Relaxed structures from a DFT study of Mg on Ga's site at the threading screw (c-type) dislocation in GaN (P63mc)

They can include metastable forms and reference structures, such as a clean host or a free molecule. Learned potentials proposed many of the starting structures, and made any amorphous part.

The defect in the dipole's cell (Ga335MgN336, charge +1), relaxed in r2SCAN:
672
Lattice="17.5781 -19.2567 2.5678 20.6375 19.2567 -2.5087 0 0 10.3674" pbc="T T T"
N 15.38 13.301 -1.393
N 16.967 10.536 -1.34
N 23.314 10.561 -1.303
N 24.894 13.329 -1.289
N 20.139 10.553 -1.244
N 18.544 13.316 -1.189
N 21.72 13.324 -1.159
N 23.289 16.093 -0.985
Ga 13.754 8.702 -0.917
Ga 26.524 8.726 -0.885
N 20.111 16.086 -0.945
Ga 15.348 11.454 -0.801
Ga 15.351 5.955 -0.659
Ga 24.929 5.983 -0.676
Ga 16.946 8.705 -0.685
Ga 23.333 8.725 -0.667
Ga 24.925 11.473 -0.731
Ga 20.139 8.717 -0.599
Ga 18.537 11.462 -0.619
Ga 21.731 11.469 -0.597
Ga 16.932 14.214 -0.573
Ga 18.547 5.965 -0.511
Ga 21.739 5.977 -0.514
Ga 20.124 14.214 -0.459
Ga 23.317 14.22 -0.506
Ga 16.961 3.216 -0.33
Ga 20.151 3.225 -0.282
Ga 23.332 3.241 -0.348
N 4.256 3.234 -0.239
Ga 18.511 16.963 -0.239
Ga 21.697 16.965 -0.22
Ga 12.214 0.477 0.002
Ga 15.393 0.471 -0.016
Ga 18.575 0.472 -0.002
Ga 21.749 0.483 0.006
Ga 24.9 0.516 -0.026
N 32.863 3.242 -0.007
N 7.499 3.223 0.076
Ga 2.631 2.286 0.241
N 9.304 0.321 0.282
Ga 23.387 -2.264 0.376
Ga 5.826 2.281 0.37
Ga 34.452 2.284 0.388
N 28.261 -3.165 0.481
Ga 13.833 -2.284 0.47
N 9.05 5.949 0.511
N 31.228 5.968 0.482
Ga 26.575 -2.243 0.617
Mg 31.258 2.169 0.656
N 29.52 3.243 0.683
N 10.619 8.703 0.698
N 29.656 8.736 0.738
Ga 24.981 -5.016 0.779
N 8.957 -3.15 0.777
N 10.73 3.215 0.823
Ga 32.873 4.998 0.841
N 7.43 -5.924 0.921
Ga 12.248 -5.036 0.899
Ga 10.652 -2.273 0.907
Ga 9.048 2.395 0.883
Ga 7.391 5.035 0.883
N 28.057 5.984 0.94
N 12.221 5.945 0.976
N 13.793 8.697 1.039
Ga 10.651 -7.776 1.139
Ga 26.567 -7.782 1.08
N 31.381 -3.167 1.145
N 26.483 8.74 1.069
Ga 28.154 -5 1.185
Ga 8.984 7.784 1.154
N 15.391 11.441 1.152
N 24.898 11.5 1.224
N 5.813 -3.165 1.322
N 26.489 3.168 1.344
Ga 29.706 5.018 1.33
N 15.375 5.923 1.297
N 24.905 5.955 1.278
N 16.967 8.688 1.269
N 23.315 8.721 1.287
N 18.554 11.465 1.334
Ga 29.74 -7.789 1.445
Ga 9.065 -4.996 1.361
N 13.801 3.145 1.436
Ga 10.582 5.038 1.397
N 18.555 5.933 1.443
N 21.733 5.947 1.44
N 20.141 8.707 1.354
N 21.726 11.481 1.357
N 16.976 14.225 1.38
N 23.307 14.254 1.448
Ga 7.478 -7.775 1.499
N 34.512 -3.162 1.519
Ga 12.165 7.792 1.538
N 20.137 14.238 1.494
Ga 29.755 -2.203 1.553
N 16.974 3.167 1.627
N 23.334 3.18 1.608
Ga 28.113 7.81 1.551
Ga 13.758 10.538 1.645
Ga 31.329 -5.036 1.683
N 7.173 -0.379 1.692
N 28.298 0.362 1.675
N 20.156 3.178 1.674
Ga 26.521 10.568 1.717
N 18.546 16.996 1.714
N 21.711 17.003 1.734
Ga 5.873 -5.038 1.788
N 4.165 -0.393 1.816
Ga 28.162 2.334 1.837
Ga 26.536 5.057 1.816
Ga 15.351 7.787 1.838
Ga 24.933 7.81 1.848
Ga 15.37 13.256 1.838
Ga 7.396 -2.276 1.897
N 1.019 -0.409 1.859
N 36.056 -0.406 1.924
N 32.844 -0.343 1.875
N 15.408 0.401 1.941
N 24.986 0.408 1.935
Ga 13.758 5.038 1.869
Ga 16.953 10.528 1.89
Ga 23.333 10.559 1.927
Ga 24.924 13.317 1.939
N 29.574 -0.268 2.035
N 12.245 0.321 1.966
N 18.588 0.419 1.954
N 21.778 0.424 1.963
Ga 18.548 7.792 1.995
Ga 21.741 7.804 1.999
Ga 20.141 10.546 1.987
Ga 18.542 13.287 2.039
Ga 12.227 2.255 2.053
Ga 16.956 5.045 2.095
Ga 23.342 5.058 2.08
Ga 21.73 13.301 2.07
Ga 4.24 -2.284 2.197
Ga 32.9 -2.273 2.153
N 2.622 2.349 2.197
Ga 20.15 5.051 2.159
Ga 23.314 16.055 2.242
N 15.415 -16.032 2.312
N 18.618 -16.025 2.257
N 17.013 -2.333 2.271
N 20.208 -2.325 2.254
N 23.413 -2.325 2.334
Ga 8.779 0.359 2.312
Ga 15.387 2.295 2.314
Ga 24.946 2.314 2.275
N 5.811 2.37 2.319
Ga 20.123 16.042 2.283
N 13.83 -2.347 2.424
Ga 18.569 2.302 2.392
Ga 21.756 2.309 2.389
N 34.43 2.354 2.358
N 17.004 -13.288 2.505
N 20.215 -13.287 2.514
N 18.612 -5.068 2.479
N 21.811 -5.063 2.528
N 18.609 -10.548 2.605
N 17.01 -7.808 2.626
N 20.213 -7.807 2.613
N 15.414 -5.073 2.577
N 26.648 -2.343 2.591
Ga 2.592 0.461 2.598
Ga 5.702 0.469 2.605
N 13.796 -13.277 2.657
N 23.427 -13.294 2.699
N 15.404 -10.545 2.683
N 21.817 -10.548 2.685
N 25.009 -5.052 2.735
Ga 13.856 -0.452 2.747
Ga 17.008 -0.451 2.693
Ga 20.186 -0.445 2.695
Ga 23.374 -0.434 2.719
Ga 26.577 -0.431 2.741
Ga 34.47 0.457 2.687
Ga 37.645 0.455 2.671
Ga 17.017 -16.974 2.809
N 13.809 -7.806 2.791
N 23.413 -7.801 2.753
Ga 31.362 0.596 2.759
N 31.172 2.462 2.762
N 7.433 5.038 2.837
N 32.845 5.092 2.808
N 25.015 -10.553 2.918
N 12.198 -10.532 2.909
N 12.222 -5.072 2.853
N 10.666 -2.359 2.877
N 8.979 2.226 2.853
N 26.601 -7.802 3.035
Ga 18.616 -3.2 2.971
Ga 21.802 -3.19 3.008
Ga 4.198 3.21 2.987
Ga 15.413 -14.227 3.125
Ga 18.605 -14.221 3.063
N 10.608 -7.764 3.096
N 28.2 -5.068 3.142
Ga 15.443 -3.207 3.058
Ga 10.808 -0.497 3.083
N 9.031 7.762 3.112
Ga 21.791 -14.222 3.154
Ga 17.013 -11.47 3.236
Ga 20.2 -11.466 3.241
Ga 17.026 -5.959 3.197
Ga 20.207 -5.952 3.177
Ga 24.999 -3.169 3.182
Ga 32.845 3.217 3.241
Ga 15.428 -8.716 3.338
Ga 18.612 -8.712 3.253
Ga 21.796 -8.707 3.321
Ga 23.389 -5.943 3.306
N 9.011 -4.976 3.323
Ga 12.295 -3.226 3.345
Ga 7.373 3.165 3.295
N 29.623 5.044 3.295
Ga 13.827 -11.468 3.387
Ga 23.382 -11.468 3.405
N 29.785 -7.801 3.401
Ga 13.849 -5.968 3.376
N 10.63 4.973 3.361
Ga 24.972 -8.712 3.537
N 7.434 -7.748 3.456
N 29.925 -2.488 3.484
N 12.205 7.755 3.496
N 28.065 7.802 3.507
Ga 12.237 -8.705 3.568
Ga 26.555 -5.954 3.602
N 31.415 -5.088 3.632
N 13.791 10.529 3.601
Ga 10.65 -11.473 3.682
Ga 10.652 -5.934 3.724
N 5.844 -4.975 3.746
Ga 28.188 -3.242 3.703
Ga 8.979 5.928 3.737
Ga 31.285 5.949 3.701
N 26.486 10.567 3.673
N 27.968 2.247 3.794
N 13.8 4.991 3.827
N 26.464 5.04 3.772
N 15.379 7.766 3.794
N 24.897 7.802 3.802
N 16.966 10.536 3.844
N 15.377 13.302 3.791
Ga 9.063 -8.696 3.902
Ga 28.149 -8.713 3.869
N 7.425 -2.158 3.857
Ga 29.668 3.205 3.888
N 18.555 7.78 3.948
Ga 10.572 8.701 3.925
N 20.139 10.552 3.94
N 23.313 10.562 3.881
N 24.893 13.33 3.895
Ga 29.749 -5.971 4.031
Ga 9.063 -3.162 3.99
N 12.253 2.19 4.002
Ga 10.606 3.169 4.047
N 16.969 5.013 4.049
N 23.308 5.038 4.034
N 21.727 7.794 3.952
Ga 29.702 8.719 3.964
N 18.545 13.312 3.994
N 21.72 13.324 4.024
Ga 7.475 -5.931 4.148
N 32.987 -2.268 4.098
Ga 29.725 -0.711 4.13
N 20.142 5.027 4.112
N 4.251 -2.232 4.152
N 24.875 2.28 4.226
Ga 12.163 5.943 4.204
Ga 28.111 5.973 4.162
N 20.112 16.084 4.239
N 23.289 16.093 4.198
N 15.387 2.25 4.268
N 18.561 2.265 4.346
N 21.729 2.274 4.343
Ga 13.754 8.703 4.267
Ga 26.522 8.728 4.298
Ga 31.393 -3.306 4.396
Ga 15.347 11.454 4.382
Ga 5.886 -3.179 4.549
N 5.838 0.535 4.535
Ga 15.352 5.956 4.525
Ga 24.926 5.985 4.506
Ga 16.945 8.705 4.499
Ga 23.331 8.726 4.516
Ga 24.923 11.474 4.453
N 16.972 -0.488 4.648
N 20.156 -0.482 4.649
N 2.64 0.501 4.551
N 34.491 0.485 4.643
N 37.669 0.492 4.625
Ga 26.513 3.251 4.56
Ga 20.138 8.717 4.585
Ga 18.537 11.46 4.564
Ga 21.731 11.469 4.587
Ga 16.934 14.207 4.61
Ga 34.524 -3.231 4.742
N 13.761 -0.498 4.702
N 23.311 -0.48 4.671
N 26.395 -0.48 4.698
N 31.294 0.377 4.7
Ga 13.761 3.211 4.664
Ga 18.547 5.965 4.672
Ga 21.737 5.978 4.669
Ga 20.124 14.212 4.725
Ga 23.317 14.22 4.678
N 17.004 -16.916 4.766
Ga 23.327 3.244 4.834
N 18.597 -3.225 4.926
Ga 7.473 -0.406 4.936
Ga 28.002 0.52 4.896
N 4.248 3.239 4.944
Ga 16.961 3.217 4.854
Ga 20.148 3.226 4.902
Ga 18.511 16.957 4.945
N 18.606 -14.175 5.018
N 15.386 -3.226 5.014
N 21.802 -3.223 4.964
N 10.425 -0.348 5.04
Ga 21.697 16.964 4.964
N 15.405 -14.177 5.082
N 21.805 -14.172 5.108
N 20.211 -5.964 5.131
N 25.012 -3.22 5.142
Ga 1.047 -0.461 5.088
Ga 4.242 -0.453 5.054
Ga 32.903 -0.512 5.087
Ga 36.08 -0.471 5.15
N 17.007 -11.441 5.19
N 20.21 -11.44 5.194
N 18.61 -8.703 5.207
N 17.003 -5.963 5.152
Ga 12.196 0.484 5.209
Ga 15.385 0.472 5.171
Ga 18.568 0.472 5.182
Ga 21.736 0.484 5.189
Ga 24.874 0.518 5.163
N 32.823 3.224 5.213
N 13.805 -11.436 5.342
N 15.404 -8.7 5.292
N 21.816 -8.708 5.275
N 13.792 -5.957 5.332
N 23.418 -5.965 5.263
N 12.156 -3.197 5.307
N 7.491 3.226 5.259
N 23.415 -11.459 5.36
N 9.239 0.419 5.407
Ga 2.626 2.288 5.424
Ga 15.406 -16.056 5.536
Ga 18.596 -16.05 5.485
N 12.198 -8.697 5.524
N 25.014 -8.722 5.494
Ga 17.007 -2.283 5.5
Ga 20.193 -2.278 5.482
N 10.605 -11.456 5.64
N 26.614 -5.964 5.561
Ga 23.378 -2.264 5.558
Ga 5.816 2.288 5.557
Ga 34.462 2.267 5.576
Ga 17.008 -13.302 5.733
Ga 20.192 -13.297 5.743
N 10.587 -5.932 5.682
Ga 18.61 -5.035 5.708
N 28.233 -3.185 5.662
Ga 13.822 -2.282 5.655
N 9.051 5.946 5.695
N 31.228 5.967 5.662
Ga 18.606 -10.545 5.835
N 28.197 -8.729 5.826
Ga 20.204 -7.789 5.843
Ga 15.425 -5.038 5.807
Ga 21.796 -5.03 5.757
Ga 26.553 -2.242 5.787
Ga 13.828 -13.298 5.879
Ga 23.378 -13.309 5.924
Ga 15.423 -10.546 5.912
Ga 21.793 -10.546 5.913
N 9.018 -8.695 5.858
Ga 17.018 -7.791 5.856
Ga 31.271 2.263 5.856
N 29.583 3.204 5.85
N 10.619 8.701 5.881
N 29.656 8.731 5.921
Ga 13.832 -7.792 6.02
Ga 23.388 -7.787 5.982
N 29.788 -5.957 5.988
Ga 24.975 -5.02 5.963
N 8.941 -3.145 5.964
N 10.734 3.214 6.02
Ga 32.874 5.027 6.042
Ga 24.976 -10.555 6.146
Ga 12.237 -10.545 6.136
N 7.427 -5.924 6.104
Ga 12.241 -5.028 6.083
Ga 10.63 -2.269 6.121
Ga 9.04 2.396 6.077
Ga 7.389 5.037 6.067
N 28.066 5.965 6.119
N 12.222 5.945 6.16
N 13.793 8.696 6.222
Ga 10.649 -7.774 6.323
Ga 26.563 -7.788 6.262
N 31.366 -3.163 6.331
Ga 8.984 7.782 6.338
N 26.486 8.731 6.253
N 15.391 11.438 6.335
Ga 28.142 -5.014 6.365
N 24.899 11.496 6.408
Ga 9.059 -4.995 6.546
N 5.811 -3.164 6.507
N 26.503 3.172 6.522
Ga 29.715 5.021 6.505
N 15.374 5.921 6.482
N 24.907 5.954 6.462
N 16.966 8.687 6.453
N 20.141 8.706 6.538
N 23.316 8.72 6.471
N 18.555 11.463 6.518
N 21.726 11.48 6.54
Ga 29.738 -7.792 6.628
N 13.8 3.138 6.625
Ga 10.583 5.037 6.588
N 18.554 5.933 6.627
N 21.733 5.947 6.624
N 16.977 14.219 6.564
N 23.308 14.252 6.632
Ga 7.476 -7.774 6.682
N 34.516 -3.174 6.699
Ga 29.7 -2.23 6.701
Ga 12.165 7.792 6.723
Ga 28.116 7.801 6.732
N 20.137 14.237 6.678
N 16.974 3.166 6.811
N 23.335 3.183 6.792
Ga 13.757 10.536 6.829
Ga 31.323 -5.038 6.864
N 7.163 -0.377 6.871
N 28.201 0.371 6.882
N 20.156 3.179 6.858
Ga 26.521 10.562 6.901
N 18.542 16.993 6.898
N 21.711 17.002 6.918
Ga 5.871 -5.036 6.971
N 1.021 -0.41 7.044
N 4.164 -0.392 7.005
Ga 28.152 2.315 7.015
Ga 26.536 5.056 6.999
Ga 15.35 7.785 7.022
Ga 24.933 7.808 7.032
Ga 15.37 13.253 7.022
Ga 7.389 -2.262 7.085
N 32.885 -0.388 7.052
N 36.064 -0.412 7.109
N 15.406 0.396 7.127
N 18.585 0.419 7.138
N 21.77 0.425 7.147
N 24.961 0.417 7.126
Ga 13.756 5.033 7.054
Ga 16.953 10.527 7.074
Ga 23.333 10.557 7.11
Ga 24.923 13.313 7.122
N 12.233 0.292 7.157
Ga 12.231 2.229 7.245
Ga 18.548 7.791 7.179
Ga 21.741 7.804 7.183
Ga 20.141 10.545 7.171
Ga 18.543 13.285 7.224
Ga 32.903 -2.301 7.336
N 29.446 -0.296 7.259
Ga 16.955 5.044 7.279
Ga 20.15 5.052 7.343
Ga 23.342 5.06 7.264
Ga 21.73 13.301 7.253
N 18.612 -16.022 7.44
Ga 4.24 -2.283 7.38
N 20.206 -2.325 7.438
N 2.622 2.349 7.38
Ga 23.314 16.054 7.425
N 15.401 -16.026 7.493
N 17.013 -2.335 7.454
N 23.407 -2.323 7.517
Ga 8.799 0.347 7.505
Ga 15.387 2.29 7.499
Ga 24.947 2.32 7.456
N 34.453 2.339 7.532
N 5.806 2.372 7.507
Ga 20.121 16.043 7.466
N 13.832 -2.36 7.606
Ga 18.569 2.301 7.576
Ga 21.756 2.31 7.572
N 17.002 -13.288 7.688
N 20.213 -13.285 7.698
N 18.612 -5.07 7.662
N 21.81 -5.063 7.712
N 13.793 -13.286 7.837
N 18.609 -10.548 7.789
N 17.011 -7.811 7.809
N 20.213 -7.807 7.797
N 15.417 -5.078 7.76
N 26.634 -2.337 7.769
Ga 2.593 0.461 7.782
Ga 5.711 0.469 7.788
N 23.426 -13.293 7.88
N 15.404 -10.55 7.866
N 21.816 -10.548 7.868
N 23.413 -7.802 7.937
N 25.006 -5.051 7.919
Ga 13.845 -0.462 7.927
Ga 17.006 -0.453 7.877
Ga 20.182 -0.445 7.879
Ga 23.364 -0.432 7.903
Ga 26.554 -0.422 7.901
Ga 34.48 0.444 7.88
Ga 31.372 0.523 7.854
Ga 37.649 0.454 7.855
N 31.247 2.4 7.853
Ga 17.012 -16.972 7.99
N 13.812 -7.815 7.974
N 12.231 -5.091 8.034
N 8.963 2.263 8.041
N 7.423 5.055 8.021
N 32.845 5.09 7.987
N 25.015 -10.555 8.102
N 12.199 -10.537 8.093
N 10.681 -2.423 8.076
Ga 18.604 -14.22 8.247
N 26.598 -7.805 8.219
Ga 15.446 -3.211 8.241
Ga 18.616 -3.202 8.154
Ga 21.8 -3.191 8.191
Ga 4.196 3.212 8.171
Ga 15.414 -14.226 8.312
Ga 21.789 -14.219 8.338
N 10.609 -7.772 8.28
N 28.191 -5.078 8.324
Ga 10.715 -0.541 8.278
N 9.031 7.766 8.295
Ga 17.014 -11.472 8.42
Ga 20.199 -11.465 8.425
Ga 18.613 -8.713 8.437
Ga 17.028 -5.962 8.381
Ga 20.207 -5.953 8.361
Ga 24.993 -3.168 8.363
Ga 32.891 3.21 8.438
Ga 15.43 -8.721 8.522
Ga 21.795 -8.708 8.505
Ga 23.387 -5.943 8.49
N 9.009 -4.996 8.505
Ga 12.308 -3.247 8.537
Ga 7.371 3.18 8.469
N 10.628 4.976 8.547
N 29.634 5.032 8.465
Ga 13.828 -11.471 8.571
Ga 23.381 -11.467 8.589
N 7.432 -7.755 8.639
N 29.784 -7.804 8.585
Ga 13.854 -5.978 8.56
N 29.902 -2.526 8.646
Ga 24.971 -8.714 8.721
N 12.205 7.755 8.68
N 28.069 7.796 8.688
Ga 12.239 -8.709 8.751
Ga 26.548 -5.96 8.788
N 31.412 -5.097 8.813
N 13.791 10.53 8.785
Ga 10.65 -11.471 8.867
Ga 10.656 -5.942 8.906
N 5.843 -4.983 8.929
Ga 28.162 -3.257 8.885
Ga 8.976 5.931 8.919
Ga 31.293 5.945 8.894
N 26.488 10.565 8.856
N 7.429 -2.182 9.043
N 27.977 2.24 8.973
N 13.797 4.989 9.011
N 26.472 5.034 8.956
N 15.379 7.765 8.977
N 24.899 7.799 8.986
Ga 9.063 -8.7 9.085
Ga 28.148 -8.715 9.053
Ga 29.639 3.232 9.131
N 18.556 7.779 9.131
N 21.728 7.793 9.136
Ga 10.573 8.702 9.109
Ga 29.704 8.717 9.149
Ga 29.746 -5.975 9.215
Ga 9.074 -3.183 9.163
N 12.24 2.182 9.191
Ga 10.567 3.151 9.191
N 16.97 5.013 9.233
N 23.311 5.036 9.218
Ga 7.474 -5.939 9.332
N 32.984 -2.294 9.28
N 4.253 -2.236 9.336
Ga 29.737 -0.764 9.26
N 20.144 5.026 9.296
N 24.885 2.279 9.409
Ga 12.16 5.94 9.387
Ga 28.115 5.973 9.356
N 15.386 2.249 9.452
N 18.563 2.265 9.53
N 21.734 2.273 9.526
Ga 31.387 -3.32 9.579
Ga 5.885 -3.188 9.73
N 2.646 0.498 9.735
N 5.866 0.521 9.726
N 16.98 -0.488 9.832
N 20.166 -0.481 9.834
N 31.241 0.282 9.769
N 34.463 0.474 9.833
N 37.664 0.489 9.81
Ga 13.755 3.209 9.843
Ga 26.513 3.256 9.759
N 17.009 -16.918 9.947
Ga 34.523 -3.238 9.928
N 13.779 -0.505 9.885
N 23.334 -0.479 9.857
N 26.458 -0.467 9.872
N 18.602 -3.225 10.11
N 21.81 -3.221 10.148
Ga 7.506 -0.441 10.099
Ga 28.009 0.59 10.089
N 18.605 -14.175 10.202
N 15.395 -3.229 10.198
Ga 4.25 -0.457 10.234
N 15.404 -14.18 10.268
N 21.803 -14.17 10.292
N 17.007 -5.965 10.335
N 20.214 -5.963 10.315
N 25.028 -3.21 10.326
Ga 1.046 -0.462 10.271
Ga 32.866 -0.53 10.261
Ga 36.067 -0.471 10.333
N 10.498 -0.429 10.266
N 17.007 -11.441 10.374
N 20.21 -11.439 10.378
N 18.611 -8.703 10.391
N 23.423 -5.961 10.447
N 23.412 -11.451 10.543
N 13.805 -11.438 10.525
N 15.406 -8.703 10.476
N 21.817 -8.704 10.459
N 13.798 -5.964 10.516
N 12.179 -3.215 10.5
Ga 15.417 -16.06 10.723
Ga 18.599 -16.05 10.669
N 12.199 -8.7 10.708
N 25.017 -8.718 10.678
N 26.622 -5.956 10.747
Ga 17.012 -2.283 10.683
Ga 20.199 -2.278 10.666
N 10.606 -11.46 10.824
Ga 17.008 -13.302 10.918
Ga 20.191 -13.295 10.927
N 10.592 -5.935 10.865
Ga 18.612 -5.035 10.892
Ga 21.799 -5.028 10.941
Ga 18.606 -10.545 11.019
N 9.019 -8.698 11.042
N 28.198 -8.727 11.01
Ga 17.019 -7.791 11.04
Ga 20.204 -7.787 11.027
Ga 15.428 -5.04 10.99
Ga 13.829 -13.299 11.071
Ga 23.373 -13.301 11.108
Ga 15.423 -10.547 11.097
Ga 21.792 -10.542 11.097
Ga 13.834 -7.795 11.205
Ga 23.39 -7.784 11.166
N 29.793 -5.954 11.172
Ga 24.977 -10.552 11.33
Ga 12.238 -10.547 11.321
